Relaxed structures from a DFT study of the reaction N (adatom) + As (top layer) → N (top layer) + As (adatom) (an adatom's exchange into the top layer) on clean AlAs(110)

They can include metastable forms and reference structures, such as a clean host or a free molecule. Learned potentials proposed many of the starting structures, and made any amorphous part.

A slab (Al30As30H12N, net moment 1 μB), relaxed in r2SCAN+rVV10 with the first 24 atoms held:
73
Lattice="12.0183 0 0 0 11.331 0 0 0 22.5" pbc="T T F"
H 0 0.912 6
H 4.006 0.912 6
H 8.012 0.912 6
H 2.003 3.366 6.041
H 6.009 3.366 6.041
H 10.015 3.366 6.041
H 0 6.578 6
H 4.006 6.578 6
H 8.012 6.578 6
H 2.003 9.031 6.041
H 6.009 9.031 6.041
H 10.015 9.031 6.041
Al 0 0 7.29
Al 4.006 0 7.29
Al 8.012 0 7.29
As 2.003 4.249 7.29
As 6.009 4.249 7.29
As 10.015 4.249 7.29
Al 0 5.665 7.29
Al 4.006 5.665 7.29
Al 8.012 5.665 7.29
As 2.003 9.915 7.29
As 6.009 9.915 7.29
As 10.015 9.915 7.29
As 4.013 1.344 9.32
As 8.008 1.343 9.325
As 12.011 1.355 9.308
Al 2.004 2.755 9.263
Al 6.009 2.766 9.271
Al 10.007 2.764 9.269
As 4.011 7.016 9.307
As 8.014 7.005 9.327
As 12.016 7.015 9.312
Al 2.005 8.421 9.256
Al 6.016 8.43 9.277
Al 10.012 8.427 9.268
As 1.997 4.159 11.287
As 6 4.171 11.301
As 10.014 4.156 11.306
Al 3.992 5.587 11.272
Al 8.013 5.587 11.313
Al 12.014 5.59 11.283
As 2 9.841 11.261
As 6.024 9.8 11.331
As 10.019 9.822 11.3
Al 4.022 11.239 11.288
Al -0.001 11.256 11.273
Al 8.014 11.253 11.308
As 3.971 7.058 13.225
As 0.029 1.348 13.279
As 4.003 1.35 13.288
As 8.025 1.376 13.312
As 0.011 7.031 13.284
As 8.029 7.005 13.336
Al 1.992 8.488 13.328
Al 2.021 2.794 13.359
Al 5.996 2.776 13.358
Al 10.055 2.772 13.374
Al 6.004 8.423 13.433
Al 10.018 8.452 13.379
Al 0.099 5.167 14.815
Al 0.007 10.838 14.84
Al 4.013 10.834 14.844
Al 8.013 10.842 14.847
Al 8.301 5.174 14.894
Al 3.779 5.486 15.036
As 10.211 3.94 15.542
As 2.026 3.958 15.528
As 6.315 3.973 15.54
As 2.007 9.659 15.494
As 6.013 9.682 15.542
As 10.021 9.678 15.512
N 5.332 5.435 15.915

A slab (Al30As30H12N, net moment 1 μB), relaxed in r2SCAN+rVV10 with the first 24 atoms held:
73
Lattice="12.0183 0 0 0 11.331 0 0 0 22.5" pbc="T T F"
H 0 0.912 6
H 4.006 0.912 6
H 8.012 0.912 6
H 2.003 3.366 6.041
H 6.009 3.366 6.041
H 10.015 3.366 6.041
H 0 6.578 6
H 4.006 6.578 6
H 8.012 6.578 6
H 2.003 9.031 6.041
H 6.009 9.031 6.041
H 10.015 9.031 6.041
Al 0 0 7.29
Al 4.006 0 7.29
Al 8.012 0 7.29
As 2.003 4.249 7.29
As 6.009 4.249 7.29
As 10.015 4.249 7.29
Al 0 5.665 7.29
Al 4.006 5.665 7.29
Al 8.012 5.665 7.29
As 2.003 9.915 7.29
As 6.009 9.915 7.29
As 10.015 9.915 7.29
As 8.016 1.343 9.325
As 12.012 1.344 9.32
As 4.013 1.355 9.308
Al 2.002 2.755 9.263
Al 6.017 2.764 9.269
Al 10.015 2.766 9.271
As 4.008 7.014 9.312
As 8.011 7.005 9.327
As 12.013 7.016 9.307
Al 2.001 8.421 9.256
Al 6.013 8.427 9.268
Al 10.008 8.43 9.277
As 2.009 4.159 11.288
As 6.01 4.156 11.306
As 10.025 4.171 11.302
Al 0.014 5.587 11.272
Al 4.011 5.59 11.283
Al 8.012 5.587 11.314
As 2.006 9.842 11.261
As 6.005 9.822 11.3
As 10 9.8 11.331
Al 12.003 11.239 11.289
Al 4.007 11.256 11.273
Al 8.011 11.252 11.307
As 0.036 7.058 13.225
As 0.002 1.35 13.289
As 3.977 1.348 13.279
As 7.999 1.375 13.312
As 3.995 7.031 13.284
As 7.996 7.005 13.336
Al 2.014 8.488 13.328
Al 1.985 2.794 13.359
Al 5.969 2.772 13.374
Al 10.027 2.776 13.358
Al 10.021 8.423 13.433
Al 6.007 8.452 13.379
Al 3.907 5.167 14.815
Al 3.999 10.838 14.84
Al 8.012 10.842 14.847
Al 12.011 10.834 14.844
Al 7.723 5.174 14.894
Al 0.228 5.486 15.035
As 5.813 3.94 15.542
As 1.98 3.958 15.528
As 9.71 3.973 15.54
As 1.999 9.66 15.494
As 6.003 9.677 15.512
As 10.011 9.682 15.542
N 10.692 5.435 15.912

A slab (Al30As30H12N, net moment 1 μB), relaxed in r2SCAN+rVV10 with the first 24 atoms held:
73
Lattice="12.0183 0 0 0 11.331 0 0 0 22.5" pbc="T T F"
H 0 0.912 6
H 4.006 0.912 6
H 8.012 0.912 6
H 2.003 3.366 6.041
H 6.009 3.366 6.041
H 10.015 3.366 6.041
H 0 6.578 6
H 4.006 6.578 6
H 8.012 6.578 6
H 2.003 9.031 6.041
H 6.009 9.031 6.041
H 10.015 9.031 6.041
Al 0 0 7.29
Al 4.006 0 7.29
Al 8.012 0 7.29
As 2.003 4.249 7.29
As 6.009 4.249 7.29
As 10.015 4.249 7.29
Al 0 5.665 7.29
Al 4.006 5.665 7.29
Al 8.012 5.665 7.29
As 2.003 9.915 7.29
As 6.009 9.915 7.29
As 10.015 9.915 7.29
As 0.005 1.361 9.303
As 4.005 1.355 9.321
As 8.005 1.361 9.307
Al 2.006 2.772 9.27
Al 6.004 2.773 9.273
Al 10.015 2.771 9.289
As 0.001 7.009 9.318
As 4.009 6.993 9.32
As 8.011 7.003 9.323
Al 2.018 8.414 9.26
Al 5.999 8.418 9.265
Al 10.013 8.416 9.254
As 10.011 9.858 11.241
Al 0.04 11.207 11.224
Al 7.976 11.226 11.242
As 1.999 4.162 11.305
As 6.01 4.161 11.312
Al 0.005 5.594 11.302
Al 4.005 5.586 11.31
Al 8.006 5.589 11.312
As 2.04 9.804 11.288
As 5.972 9.817 11.293
Al 4.003 11.298 11.323
As 10.019 4.157 11.358
As 0.077 1.262 13.223
As 7.965 1.299 13.245
As 11.988 7.094 13.249
As 4.008 1.434 13.35
Al 10.054 2.568 13.283
As 3.995 7.011 13.323
As 8.015 7.101 13.251
Al 10.005 8.526 13.316
Al 1.959 2.83 13.404
Al 6.05 2.841 13.418
Al 2.01 8.455 13.383
Al 5.981 8.464 13.384
Al 0.015 10.813 14.841
Al 7.996 10.828 14.843
Al 3.971 5.183 14.923
Al 11.709 5.412 14.945
Al 4.002 10.872 14.859
Al 8.229 5.458 14.993
N 9.97 5.151 15.446
As 1.781 4.111 15.504
As 6.156 4.122 15.526
As 2.018 9.666 15.526
As 5.99 9.678 15.525
As 10.011 9.677 15.499
As 9.898 3.225 15.648

A slab (Al30As30H12N, net moment 1 μB), relaxed in r2SCAN+rVV10 with the first 24 atoms held:
73
Lattice="12.0183 0 0 0 11.331 0 0 0 22.5" pbc="T T F"
H 0 0.912 6
H 4.006 0.912 6
H 8.012 0.912 6
H 2.003 3.366 6.041
H 6.009 3.366 6.041
H 10.015 3.366 6.041
H 0 6.578 6
H 4.006 6.578 6
H 8.012 6.578 6
H 2.003 9.031 6.041
H 6.009 9.031 6.041
H 10.015 9.031 6.041
Al 0 0 7.29
Al 4.006 0 7.29
Al 8.012 0 7.29
As 2.003 4.249 7.29
As 6.009 4.249 7.29
As 10.015 4.249 7.29
Al 0 5.665 7.29
Al 4.006 5.665 7.29
Al 8.012 5.665 7.29
As 2.003 9.915 7.29
As 6.009 9.915 7.29
As 10.015 9.915 7.29
Al 10.016 2.739 9.235
As 0.01 1.342 9.314
As 4.011 1.33 9.331
As 8.002 1.338 9.326
Al 2.011 2.758 9.271
Al 6.005 2.76 9.268
As 0.003 7.029 9.304
As 4.007 7.014 9.334
As 8.005 7.024 9.301
Al 2.007 8.436 9.274
Al 6.009 8.442 9.287
Al 10.007 8.43 9.259
As 10.025 4.15 11.219
As 1.997 4.154 11.305
As 6.017 4.177 11.286
Al 4 5.585 11.316
Al 8.037 5.583 11.253
Al 12.012 5.599 11.266
As 1.994 9.815 11.322
As 10.004 9.841 11.278
Al 4.012 11.231 11.313
Al 8.01 11.28 11.332
Al 12.007 11.257 11.294
As 6.023 9.792 11.367
As 4.005 1.373 13.299
As 11.963 1.369 13.3
Al 6.016 2.803 13.344
As 8.057 6.944 13.278
As 12.001 7.019 13.292
Al 9.999 8.445 13.32
As 8.053 1.431 13.35
Al 1.962 2.749 13.367
Al 10.034 2.919 13.366
As 3.995 6.971 13.367
Al 2.001 8.425 13.398
Al 6.043 8.367 13.454
N 10.152 4.278 14.603
Al 11.796 5.025 14.646
Al 4.013 10.844 14.841
Al 12.009 10.831 14.833
Al 8.014 10.852 14.844
Al 3.734 5.115 14.917
Al 8.668 5.245 14.943
As 1.732 3.934 15.521
As 10.006 9.649 15.476
As 2.002 9.686 15.512
As 6.019 9.683 15.53
As 5.643 3.77 15.586
As 7.043 5.4 16.688
